Relaxed structures from a DFT study of rutile TiO2; (111) film at -0.5% biaxial strain

They can include metastable forms, forms that only their symmetry keeps from distorting, and reference structures, such as a clean host or a free molecule. Many lattices were held, and may come from another functional. Learned potentials proposed many of the starting structures, and made any amorphous part.

A crystal, started in the rutile structure (TiO2), relaxed in r2SCAN+rVV10 while clamped as a (111) film:
{"group": "C2/m", "cell": {"a": 6.467, "b": 6.45, "c": 2.952, "beta": 90.46}, "sites": [["O", "4h", 0, 0.3042, 0.5], ["O", "4i", 0.1959, 0, 0.0017], ["Ti", "2b", 0, 0.5, 0], ["Ti", "2c", 0, 0, 0.5]]}
